Relaxed structures: Mg0.125Zn0.875O/ZnO on Mg0.125Zn0.875O(0001)

Each layer is strained to the substrate's lattice, and an alloy is one quasirandom cell.

A superlattice of the two layers (Mg4O48Zn44), relaxed in r2SCAN:
96
Lattice="6.458 0 0 -3.229 5.5928 0 0 0 31.2394" pbc="T T T"
O 1.604 0.936 0.662
O 4.854 0.936 0.662
O 0 3.711 0.673
O 3.229 3.725 0.664
Mg 0 1.855 1.28
Zn 3.229 1.851 1.286
Zn -1.611 4.665 1.286
Zn 1.61 4.665 1.286
O 0 1.887 3.239
O 3.229 1.865 3.265
O -1.602 4.661 3.265
O 1.602 4.66 3.265
Zn 1.598 0.937 3.884
Zn 4.86 0.937 3.884
Mg 0 3.731 3.884
Zn 3.229 3.742 3.879
O 0 3.73 5.842
O 1.61 0.934 5.863
O 4.848 0.934 5.863
O 3.229 3.73 5.86
Zn 0 1.876 6.5
Zn 3.229 1.864 6.483
Zn -1.61 4.658 6.49
Zn 1.61 4.658 6.49
O 0 1.863 8.477
O 3.229 1.858 8.461
O -1.615 4.654 8.465
O 1.614 4.654 8.465
Zn 1.62 0.924 9.095
Zn 4.838 0.924 9.095
Zn 0 3.732 9.104
Zn 3.229 3.72 9.095
O 1.604 0.934 11.07
O 4.854 0.934 11.07
O 0 3.711 11.082
O 3.229 3.724 11.07
Mg 0 1.854 11.686
Zn 3.229 1.85 11.694
Zn -1.612 4.664 11.694
Zn 1.611 4.664 11.694
O 0 1.888 13.645
O 3.229 1.868 13.671
O -1.603 4.661 13.673
O 1.603 4.661 13.673
Zn 1.599 0.939 14.29
Zn 4.859 0.939 14.29
Mg 0 3.733 14.29
Zn 3.229 3.743 14.287
O 0 3.733 16.247
O 1.611 0.937 16.268
O 4.847 0.937 16.268
O 3.229 3.735 16.268
Zn 0 1.877 16.901
Zn 3.229 1.869 16.893
Zn -1.609 4.662 16.898
Zn 1.609 4.662 16.898
O 0 1.868 18.876
O 3.229 1.867 18.87
O -1.614 4.663 18.874
O 1.614 4.663 18.874
Zn 1.615 0.935 19.502
Zn 4.843 0.935 19.502
Zn 0 3.732 19.504
Zn 3.229 3.731 19.502
O 1.615 0.933 21.479
O 4.843 0.933 21.479
O 0 3.729 21.481
O 3.229 3.729 21.479
Zn 0 1.865 22.108
Zn 3.229 1.865 22.109
Zn -1.615 4.661 22.109
Zn 1.615 4.661 22.109
O 0 1.863 24.085
O 3.229 1.863 24.086
O -1.614 4.66 24.086
O 1.614 4.66 24.086
Zn 1.614 0.931 24.715
Zn 4.844 0.931 24.715
Zn 0 3.727 24.715
Zn 3.229 3.728 24.714
O 1.613 0.931 26.693
O 4.845 0.931 26.693
O 0 3.726 26.692
O 3.229 3.727 26.691
Zn 0 1.863 27.326
Zn 3.229 1.863 27.319
Zn -1.614 4.659 27.32
Zn 1.614 4.659 27.32
O 0 1.863 29.307
O 3.229 1.863 29.294
O -1.614 4.657 29.297
O 1.614 4.657 29.297
Zn 1.621 0.927 29.927
Zn 4.837 0.927 29.927
Zn 0 3.732 29.933
Zn 3.229 3.726 29.928

A superlattice of the two layers (Mg3O48Zn45), relaxed in r2SCAN:
96
Lattice="6.458 0 0 -3.229 5.5928 0 0 0 31.2394" pbc="T T T"
O 0 1.881 0.661
O 3.229 1.866 0.663
O -1.603 4.658 0.662
O 1.604 4.657 0.662
Zn 1.605 0.93 1.283
Zn 4.853 0.93 1.283
Mg 0 3.732 1.278
Zn 3.229 3.741 1.28
O 0 3.727 3.237
O 1.611 0.93 3.262
O 4.848 0.93 3.262
O 3.229 3.727 3.26
Zn 0 1.873 3.897
Zn 3.229 1.861 3.883
Zn -1.609 4.655 3.889
Zn 1.61 4.655 3.889
O 0 1.86 5.874
O 3.229 1.856 5.86
O -1.614 4.651 5.863
O 1.614 4.651 5.863
Zn 1.62 0.921 6.493
Zn 4.838 0.921 6.493
Zn 0 3.729 6.502
Zn 3.229 3.718 6.493
O 1.605 0.932 8.468
O 4.854 0.932 8.468
O 0 3.709 8.48
O 3.229 3.721 8.468
Zn 3.229 1.848 9.092
Mg 0 1.852 9.084
Zn -1.611 4.662 9.093
Zn 1.611 4.662 9.093
O 0 1.886 11.042
O 3.229 1.866 11.07
O -1.603 4.66 11.07
O 1.602 4.66 11.07
Zn 1.598 0.937 11.688
Zn 4.86 0.937 11.688
Mg 0 3.731 11.689
Zn 3.229 3.742 11.685
O 0 3.733 13.647
O 1.611 0.936 13.665
O 4.847 0.936 13.665
O 3.229 3.733 13.665
Zn 0 1.876 14.3
Zn 3.229 1.867 14.288
Zn -1.61 4.662 14.295
Zn 1.61 4.662 14.295
O 0 1.869 16.273
O 3.229 1.867 16.266
O -1.614 4.664 16.27
O 1.614 4.664 16.27
Zn 1.615 0.935 16.899
Zn 4.842 0.935 16.899
Zn 0 3.733 16.903
Zn 3.229 3.731 16.898
O 1.614 0.934 18.875
O 4.843 0.934 18.875
O 0 3.731 18.878
O 3.229 3.73 18.874
Zn 0 1.865 19.505
Zn 3.229 1.866 19.505
Zn -1.615 4.663 19.505
Zn 1.615 4.663 19.505
O 0 1.865 21.481
O 3.229 1.865 21.481
O -1.615 4.661 21.481
O 1.615 4.661 21.481
Zn 1.614 0.933 22.11
Zn 4.843 0.933 22.11
Zn 0 3.729 22.109
Zn 3.229 3.729 22.11
O 1.614 0.932 24.086
O 4.844 0.932 24.086
O 0 3.729 24.085
O 3.229 3.729 24.086
Zn 0 1.865 24.715
Zn 3.229 1.865 24.714
Zn -1.614 4.661 24.715
Zn 1.614 4.661 24.715
O 0 1.866 26.691
O 3.229 1.865 26.689
O -1.614 4.661 26.691
O 1.614 4.661 26.691
Zn 1.615 0.933 27.318
Zn 4.843 0.933 27.318
Zn 0 3.73 27.323
Zn 3.229 3.729 27.318
O 1.615 0.934 29.293
O 4.843 0.934 29.293
O 0 3.731 29.302
O 3.229 3.729 29.294
Zn 0 1.86 29.926
Zn 3.229 1.865 29.926
Zn -1.619 4.666 29.925
Zn 1.619 4.666 29.925
